Relaxed structures from a DFT study of Sn at the Σ3 (112)[1-10] symmetric tilt grain boundary in fcc Rh

They can include metastable forms and reference structures, such as a clean host or a free molecule. Learned potentials proposed many of the starting structures, and made any amorphous part.

A slab (128 Rh and 1 Sn atoms), relaxed in r2SCAN with the first 24 atoms held:
129
Lattice="5.3749 6.5829 0 -5.3749 6.5829 0 0 0 36.99" pbc="T T F"
Rh -4.706 7.118 16.522
Rh -2.018 7.118 16.522
Rh 0.669 7.118 16.522
Rh 3.356 7.118 16.522
Rh -0.675 2.756 17.149
Rh 2.013 2.756 17.149
Rh -0.675 9.339 17.149
Rh 2.013 9.339 17.149
Rh -2.019 4.884 17.958
Rh 0.669 4.884 17.958
Rh 3.357 4.884 17.958
Rh 0.669 11.467 17.958
Rh 0.669 1.593 19.028
Rh -2.018 8.175 19.028
Rh 0.669 8.175 19.028
Rh 3.356 8.175 19.028
Rh -3.362 6.047 19.837
Rh -0.675 6.047 19.837
Rh 2.013 6.048 19.837
Rh 4.7 6.047 19.837
Rh -2.019 3.826 20.464
Rh 0.669 3.826 20.464
Rh -2.018 10.409 20.464
Rh 0.669 10.409 20.464
Sn -2.019 9.366 5.568
Rh -3.366 4.987 6.485
Rh -0.673 4.987 6.485
Rh 1.999 4.981 6.462
Rh -0.662 11.565 6.462
Rh -2.02 7.143 7.112
Rh -4.717 7.143 7.198
Rh 0.675 7.142 7.198
Rh 3.354 7.129 7.196
Rh -0.684 2.733 7.866
Rh 1.978 2.739 7.892
Rh -0.642 9.323 7.894
Rh 2.02 9.316 7.865
Rh -2.019 4.939 8.709
Rh 0.67 4.938 8.702
Rh 3.356 4.939 8.709
Rh 0.666 11.521 8.702
Rh -3.358 7.164 9.483
Rh -0.682 7.163 9.483
Rh 2.005 7.158 9.493
Rh 4.704 7.159 9.493
Rh -2.019 2.751 10.225
Rh 0.654 2.757 10.245
Rh -2.019 9.342 10.225
Rh 0.683 9.341 10.246
Rh -3.36 4.94 11.013
Rh -0.677 4.94 11.013
Rh 2.011 4.938 11.008
Rh -0.674 11.522 11.008
Rh -4.707 7.129 11.804
Rh -2.019 7.135 11.792
Rh 0.67 7.13 11.804
Rh 3.356 7.134 11.799
Rh 2.011 2.755 12.546
Rh -0.673 9.338 12.546
Rh -0.679 2.754 12.552
Rh 2.017 9.337 12.552
Rh -2.019 4.955 13.345
Rh 0.67 4.951 13.346
Rh 3.356 4.952 13.346
Rh 0.668 11.534 13.346
Rh -3.361 7.139 14.144
Rh -0.676 7.14 14.143
Rh 2.011 7.138 14.145
Rh 4.701 7.138 14.144
Rh -2.019 9.323 14.849
Rh -2.018 2.739 14.85
Rh 0.67 2.741 14.852
Rh 0.668 9.324 14.852
Rh -3.361 4.951 15.677
Rh -0.676 4.951 15.677
Rh 2.013 4.951 15.677
Rh -0.674 11.534 15.677
Rh -0.675 1.659 21.308
Rh -3.362 8.241 21.308
Rh -0.675 8.241 21.308
Rh 2.013 8.242 21.308
Rh -4.706 6.033 22.138
Rh -2.018 6.032 22.138
Rh 0.669 6.033 22.138
Rh 3.356 6.033 22.138
Rh -0.675 3.848 22.838
Rh 2.013 3.848 22.838
Rh -0.675 10.431 22.838
Rh 2.012 10.431 22.839
Rh 0.669 1.661 23.639
Rh -2.019 8.243 23.639
Rh 0.669 8.244 23.639
Rh 3.356 8.243 23.639
Rh -3.362 6.047 24.444
Rh -0.675 6.047 24.444
Rh 2.013 6.048 24.444
Rh 4.7 6.047 24.444
Rh -2.019 3.842 25.18
Rh 0.669 3.842 25.179
Rh -2.019 10.425 25.179
Rh 0.669 10.424 25.179
Rh -0.675 1.649 25.976
Rh -3.362 8.232 25.976
Rh -0.675 8.232 25.976
Rh 2.013 8.232 25.976
Rh -4.706 6.051 26.767
Rh -2.019 6.051 26.767
Rh 0.669 6.051 26.767
Rh 3.356 6.051 26.767
Rh -0.676 3.87 27.479
Rh 2.011 3.87 27.479
Rh -0.676 10.453 27.479
Rh 2.011 10.453 27.479
Rh 0.668 1.647 28.274
Rh -2.019 8.23 28.274
Rh 0.668 8.23 28.274
Rh 3.356 8.23 28.274
Rh -3.363 6.025 29.128
Rh -0.676 6.025 29.128
Rh 2.012 6.025 29.128
Rh 4.699 6.025 29.128
Rh -2.021 3.851 29.773
Rh 0.667 3.851 29.773
Rh -2.021 10.434 29.773
Rh 0.667 10.434 29.773
Rh -0.676 1.709 30.492
Rh -3.363 8.292 30.492
Rh -0.675 8.292 30.492
Rh 2.012 8.292 30.492

A slab (127 Rh and 1 Sn atoms), relaxed in r2SCAN with the first 24 atoms held:
128
Lattice="5.3749 6.5829 0 -5.3749 6.5829 0 0 0 36.99" pbc="T T F"
Rh -4.706 7.118 16.522
Rh -2.018 7.118 16.522
Rh 0.669 7.118 16.522
Rh 3.356 7.118 16.522
Rh -0.675 2.756 17.149
Rh 2.013 2.756 17.149
Rh -0.675 9.339 17.149
Rh 2.013 9.339 17.149
Rh -2.019 4.884 17.958
Rh 0.669 4.884 17.958
Rh 3.357 4.884 17.958
Rh 0.669 11.467 17.958
Rh 0.669 1.593 19.028
Rh -2.018 8.175 19.028
Rh 0.669 8.175 19.028
Rh 3.356 8.175 19.028
Rh -3.362 6.047 19.837
Rh -0.675 6.047 19.837
Rh 2.013 6.048 19.837
Rh 4.7 6.047 19.837
Rh -2.019 3.826 20.464
Rh 0.669 3.826 20.464
Rh -2.018 10.409 20.464
Rh 0.669 10.409 20.464
Rh -3.363 5.001 6.496
Rh -0.675 5.001 6.496
Rh 2.012 5.001 6.496
Rh -0.675 11.584 6.496
Rh -4.708 7.143 7.215
Rh -2.021 7.143 7.215
Rh 0.667 7.143 7.215
Rh 3.354 7.143 7.215
Rh -0.676 2.734 7.86
Rh 2.012 2.734 7.86
Rh -0.676 9.317 7.86
Rh 2.012 9.317 7.86
Rh -2.019 4.939 8.713
Rh 0.668 4.939 8.713
Rh 3.356 4.939 8.713
Rh 0.668 11.522 8.713
Rh -3.364 7.162 9.509
Rh -0.676 7.162 9.509
Rh 2.011 7.162 9.509
Rh 4.699 7.162 9.509
Rh -2.019 2.76 10.22
Rh 0.669 2.76 10.22
Rh -2.019 9.343 10.22
Rh 0.669 9.343 10.22
Rh -3.362 4.941 11.011
Rh -0.675 4.941 11.011
Rh 2.013 4.941 11.011
Rh -0.675 11.524 11.011
Rh -4.706 7.134 11.807
Rh -2.019 7.133 11.807
Rh 0.669 7.133 11.807
Rh 3.356 7.133 11.807
Rh -0.675 2.757 12.543
Rh 2.013 2.756 12.543
Rh -0.674 9.339 12.543
Rh 2.013 9.339 12.543
Rh -2.019 4.953 13.348
Rh 0.669 4.952 13.348
Rh 3.356 4.952 13.348
Rh 0.669 11.535 13.348
Rh -3.362 7.139 14.148
Rh -0.675 7.139 14.148
Rh 2.013 7.139 14.148
Rh 4.7 7.139 14.148
Rh -2.018 2.741 14.849
Rh 0.669 2.741 14.848
Rh -2.018 9.324 14.849
Rh 0.669 9.324 14.848
Rh -3.362 4.95 15.678
Rh -0.674 4.95 15.678
Rh 2.012 4.95 15.679
Rh -0.675 11.533 15.678
Rh -0.675 1.659 21.308
Rh -3.361 8.241 21.308
Rh -0.676 8.242 21.308
Rh 2.012 8.243 21.309
Rh -4.707 6.031 22.132
Rh -2.019 6.032 22.134
Rh 0.67 6.031 22.132
Rh 3.356 6.029 22.134
Rh -0.672 3.846 22.842
Rh 2.016 3.844 22.837
Rh -0.678 10.427 22.838
Rh 2.009 10.429 22.843
Rh 0.67 1.655 23.636
Rh -2.019 8.244 23.646
Rh 0.666 8.238 23.636
Rh 3.356 8.239 23.64
Rh -3.36 6.05 24.439
Rh -0.677 6.05 24.439
Rh 2.012 6.044 24.44
Rh 4.701 6.045 24.44
Rh -2.019 3.847 25.181
Rh 0.663 3.842 25.162
Rh -2.019 10.43 25.193
Rh 0.674 10.425 25.162
Rh -0.674 1.65 25.971
Rh -3.361 8.236 25.977
Rh -0.678 8.235 25.977
Rh 2.011 8.232 25.971
Rh -4.706 6.045 26.759
Rh -2.019 6.034 26.761
Rh 0.668 6.045 26.759
Rh 3.356 6.046 26.766
Rh -0.668 3.864 27.469
Rh 2.024 3.86 27.509
Rh -0.688 10.443 27.507
Rh 2.003 10.447 27.469
Rh 0.677 1.649 28.274
Rh -2.02 8.232 28.281
Rh 0.658 8.232 28.273
Rh 3.354 8.236 28.269
Rh -3.364 6.021 29.114
Rh -0.674 6.02 29.115
Rh 1.994 6.061 29.097
Rh 4.717 6.062 29.098
Rh 0.617 3.835 29.788
Rh -2.021 3.861 29.774
Rh 0.715 10.418 29.787
Sn -2.02 10.547 30.143
Rh -0.692 1.71 30.505
Rh -3.38 8.256 30.511
Rh -0.661 8.255 30.511
Rh 2.026 8.295 30.505

A slab (127 Rh and 1 Sn atoms), relaxed in r2SCAN with the first 24 atoms held:
128
Lattice="5.3749 6.5829 0 -5.3749 6.5829 0 0 0 36.99" pbc="T T F"
Rh -4.706 7.118 16.522
Rh -2.018 7.118 16.522
Rh 0.669 7.118 16.522
Rh 3.356 7.118 16.522
Rh -0.675 2.756 17.149
Rh 2.013 2.756 17.149
Rh -0.675 9.339 17.149
Rh 2.013 9.339 17.149
Rh -2.019 4.884 17.958
Rh 0.669 4.884 17.958
Rh 3.357 4.884 17.958
Rh 0.669 11.467 17.958
Rh 0.669 1.593 19.028
Rh -2.018 8.175 19.028
Rh 0.669 8.175 19.028
Rh 3.356 8.175 19.028
Rh -3.362 6.047 19.837
Rh -0.675 6.047 19.837
Rh 2.013 6.048 19.837
Rh 4.7 6.047 19.837
Rh -2.019 3.826 20.464
Rh 0.669 3.826 20.464
Rh -2.018 10.409 20.464
Rh 0.669 10.409 20.464
Rh -3.363 5 6.494
Rh -0.675 5 6.494
Rh 2.012 5 6.494
Rh -0.675 11.583 6.494
Rh -4.708 7.143 7.212
Rh -2.021 7.143 7.212
Rh 0.667 7.143 7.212
Rh 3.354 7.143 7.212
Rh -0.676 2.734 7.857
Rh 2.012 2.734 7.857
Rh -0.676 9.317 7.857
Rh 2.012 9.317 7.857
Rh -2.019 4.939 8.711
Rh 0.668 4.939 8.711
Rh 3.356 4.938 8.711
Rh 0.668 11.521 8.711
Rh -3.364 7.161 9.507
Rh -0.676 7.162 9.507
Rh 2.011 7.161 9.507
Rh 4.699 7.161 9.507
Rh -2.019 2.76 10.218
Rh 0.669 2.76 10.218
Rh -2.019 9.343 10.218
Rh 0.669 9.342 10.218
Rh -3.362 4.941 11.01
Rh -0.675 4.941 11.01
Rh 2.013 4.941 11.01
Rh -0.675 11.524 11.01
Rh -4.706 7.133 11.806
Rh -2.019 7.133 11.806
Rh 0.669 7.133 11.806
Rh 3.356 7.133 11.806
Rh -0.675 2.756 12.541
Rh 2.013 2.756 12.541
Rh -0.674 9.339 12.541
Rh 2.013 9.339 12.541
Rh -2.019 4.952 13.347
Rh 0.669 4.952 13.347
Rh 3.356 4.952 13.347
Rh 0.669 11.535 13.347
Rh -3.362 7.14 14.147
Rh -0.675 7.14 14.147
Rh 2.013 7.14 14.147
Rh 4.7 7.14 14.148
Rh -2.019 2.742 14.848
Rh 0.669 2.741 14.848
Rh -2.019 9.325 14.848
Rh 0.669 9.324 14.848
Rh -3.362 4.951 15.678
Rh -0.675 4.951 15.678
Rh 2.012 4.951 15.678
Rh -0.675 11.534 15.678
Rh -0.675 1.656 21.308
Rh -3.363 8.242 21.307
Rh -0.675 8.24 21.308
Rh 2.013 8.242 21.307
Rh -4.709 6.031 22.136
Rh -2.021 6.032 22.14
Rh 0.671 6.032 22.14
Rh 3.359 6.031 22.136
Rh -0.675 3.843 22.84
Rh 2.014 3.843 22.839
Rh -0.675 10.431 22.842
Rh 2.011 10.426 22.839
Rh 0.668 1.657 23.639
Rh -2.017 8.243 23.641
Rh 0.667 8.243 23.64
Rh 3.356 8.239 23.639
Rh -3.358 6.046 24.429
Rh -0.675 6.049 24.442
Rh 2.007 6.046 24.429
Rh 4.7 6.047 24.45
Rh -2.02 3.84 25.18
Rh 0.67 3.84 25.18
Rh -2.019 10.426 25.18
Rh 0.669 10.427 25.18
Rh -0.675 1.645 25.987
Rh -3.365 8.228 25.976
Rh -0.675 8.221 25.977
Rh 2.015 8.227 25.975
Rh -4.717 6.048 26.773
Rh -2.027 6.045 26.754
Rh 0.676 6.045 26.754
Rh 3.367 6.048 26.775
Rh -0.677 3.876 27.477
Rh 2.03 3.87 27.481
Rh -0.676 10.445 27.485
Rh 1.993 10.453 27.479
Rh 0.67 1.661 28.281
Rh -2.021 8.215 28.271
Rh 0.671 8.214 28.271
Rh 3.353 8.244 28.28
Rh -3.335 6.017 29.113
Rh -0.676 6.024 29.132
Rh 1.983 6.016 29.113
Sn 4.699 6.062 29.498
Rh -2.036 3.875 29.764
Rh 0.681 3.874 29.765
Rh -2.056 10.358 29.815
Rh 0.703 10.358 29.814
Rh -3.398 8.26 30.512
Rh -0.675 8.255 30.493
Rh 2.046 8.259 30.512
Rh -0.677 1.837 30.595
